Relaxed structures: monolayer SnS2 on Tl(10-10)

The learned potential PET-MAD placed the sheet on the contact. DFT then relaxed the sheet and the contact's outer planes.

The sheet on a slab of the contact (S26Sn13Tl48), relaxed in r2SCAN+rVV10:
87
Lattice="0 6.331 0 -23.7588 -3.1655 0 0 0 26.6975" pbc="T T F"
Tl -17.819 -2.374 7.094
Tl -5.94 -0.791 7.094
Tl -14.849 -0.396 7.094
Tl -2.97 1.187 7.094
Tl -11.879 1.583 7.094
Tl -20.789 1.978 7.094
Tl 0 3.165 7.094
Tl -8.91 3.561 7.094
Tl -11.879 -1.583 7.899
Tl -20.789 -1.187 7.899
Tl 0 0 7.899
Tl -8.91 0.396 7.899
Tl -17.819 0.791 7.899
Tl -5.94 2.374 7.899
Tl -14.849 2.77 7.899
Tl -2.97 4.353 7.899
Tl -16.334 -1.385 10.071
Tl -4.455 0.198 10.071
Tl -13.364 0.594 10.071
Tl -22.274 0.989 10.071
Tl -1.485 2.176 10.071
Tl -10.395 2.572 10.071
Tl -19.304 2.968 10.071
Tl -7.425 4.55 10.071
Tl -22.274 -2.176 10.873
Tl -10.395 -0.594 10.873
Tl -19.304 -0.198 10.873
Tl -7.425 1.385 10.873
Tl -16.334 1.781 10.873
Tl -4.455 3.363 10.873
Tl -13.364 3.759 10.873
Tl -1.485 5.342 10.873
Tl -17.747 -2.251 13.135
Tl -14.872 -0.457 13.147
Tl -3 1.23 13.092
Tl -11.844 1.563 13.141
Tl -20.867 1.802 13.095
Tl -5.945 5.462 13.141
Tl -23.753 0.04 13.158
Tl -8.924 3.651 13.158
Tl -8.875 0.486 13.798
Tl -14.818 2.682 13.777
Tl -20.765 -1.39 13.862
Tl -0.03 0.07 13.916
Tl -2.959 4.401 13.895
Tl -17.86 0.936 14.028
Tl -5.956 2.308 13.993
Tl -11.902 4.736 14.068
S -1.936 -0.134 16.483
S -21.986 3.039 16.513
S -3.794 3.01 16.517
S -0.085 3.034 16.479
S -5.625 -0.151 16.55
S -20.154 -0.102 16.56
S -16.495 -0.128 16.647
S -18.332 3.047 16.595
S -7.454 3.023 16.612
S -9.273 -0.155 16.67
S -12.895 -0.132 16.695
S -14.694 3.047 16.708
S -11.08 3.015 16.674
Sn -22.029 -1.174 18.022
Sn -1.921 1.975 17.998
Sn -3.768 5.134 18.037
Sn -0.094 5.138 18.002
Sn -18.357 -1.184 18.11
Sn -20.188 2 18.089
Sn -5.594 1.952 18.096
Sn -7.4 5.125 18.127
Sn -14.709 -1.176 18.228
Sn -11.073 -1.211 18.208
Sn -16.546 1.983 18.157
Sn -12.874 1.967 18.215
Sn -9.24 1.963 18.184
S -20.227 -2.221 19.528
S -22.046 0.923 19.493
S -3.721 0.909 19.497
S -0.098 0.922 19.457
S -5.551 4.071 19.546
S -1.915 4.076 19.462
S -18.39 0.926 19.572
S -7.38 0.895 19.595
S -16.574 4.085 19.626
S -9.21 4.08 19.632
S -14.735 0.941 19.66
S -11.051 0.902 19.667
S -12.886 4.074 19.678

The sheet on a slab of the contact (S26Sn13Tl64), relaxed in r2SCAN+rVV10:
103
Lattice="0 6.331 0 -23.7588 -3.1655 0 0 0 29.9105" pbc="T T F"
Tl -16.334 -1.385 7.16
Tl -4.455 0.198 7.16
Tl -13.364 0.594 7.16
Tl -22.274 0.989 7.16
Tl -1.485 2.176 7.16
Tl -10.395 2.572 7.16
Tl -19.304 2.968 7.16
Tl -7.425 4.55 7.16
Tl -22.274 -2.176 8.079
Tl -10.395 -0.594 8.079
Tl -19.304 -0.198 8.079
Tl -7.425 1.385 8.079
Tl -16.334 1.781 8.079
Tl -4.455 3.363 8.079
Tl -13.364 3.759 8.079
Tl -1.485 5.342 8.079
Tl -17.819 -2.374 10.157
Tl -5.94 -0.791 10.157
Tl -14.849 -0.396 10.157
Tl -2.97 1.187 10.157
Tl -11.879 1.583 10.157
Tl -20.789 1.978 10.157
Tl 0 3.165 10.157
Tl -8.91 3.561 10.157
Tl -11.879 -1.583 11.068
Tl -20.789 -1.187 11.068
Tl 0 0 11.068
Tl -8.91 0.396 11.068
Tl -17.819 0.791 11.068
Tl -5.94 2.374 11.068
Tl -14.849 2.77 11.068
Tl -2.97 4.353 11.068
Tl -16.334 -1.385 13.184
Tl -4.455 0.198 13.184
Tl -13.364 0.594 13.184
Tl -22.274 0.989 13.184
Tl -1.485 2.176 13.184
Tl -10.395 2.572 13.184
Tl -19.304 2.968 13.184
Tl -7.425 4.55 13.184
Tl -22.274 -2.176 14.073
Tl -10.395 -0.594 14.073
Tl -19.304 -0.198 14.073
Tl -7.425 1.385 14.073
Tl -16.334 1.781 14.073
Tl -4.455 3.363 14.073
Tl -13.364 3.759 14.073
Tl -1.485 5.342 14.073
Tl -5.922 -0.767 16.35
Tl -14.86 -0.343 16.286
Tl -2.987 1.155 16.298
Tl -20.793 1.983 16.303
Tl -8.95 3.477 16.25
Tl -17.823 3.93 16.335
Tl -23.73 0.015 16.351
Tl -11.888 1.582 16.364
Tl -20.77 -1.181 17.003
Tl -2.949 4.31 17.003
Tl -11.897 -1.576 17.083
Tl -8.917 0.297 17.057
Tl -14.852 2.832 17.053
Tl 0.001 0.022 17.242
Tl -17.823 0.763 17.212
Tl -5.962 2.413 17.164
S -13.739 -1.497 19.647
S -11.876 1.671 19.617
S -10.013 4.846 19.637
S -15.588 1.645 19.713
S -8.169 1.704 19.681
S -6.328 4.855 19.715
S -17.414 -1.516 19.755
S -19.238 1.666 19.831
S -4.485 1.685 19.794
S -21.036 -1.507 19.905
S -22.836 1.662 19.884
S -0.891 1.678 19.879
S -2.687 4.861 19.884
Sn -13.7 0.611 21.167
Sn -10.044 0.634 21.158
Sn -6.368 0.625 21.237
Sn -15.543 3.773 21.232
Sn -11.875 3.781 21.15
Sn -8.202 3.808 21.207
Sn -17.373 0.592 21.31
Sn -4.555 3.798 21.306
Sn -22.845 -2.564 21.419
Sn -21.009 0.611 21.418
Sn -2.718 0.638 21.405
Sn -19.172 3.765 21.358
Sn -0.885 3.775 21.407
S -11.86 -0.435 22.606
S -13.672 2.715 22.631
S -10.055 2.733 22.623
S -15.484 -0.452 22.691
S -8.235 -0.415 22.652
S -6.409 2.74 22.699
S -19.148 -0.459 22.823
S -4.603 -0.432 22.775
S -17.313 2.714 22.761
S -2.763 2.755 22.833
S -22.835 -0.451 22.881
S -20.989 2.728 22.86
S -0.912 5.889 22.87
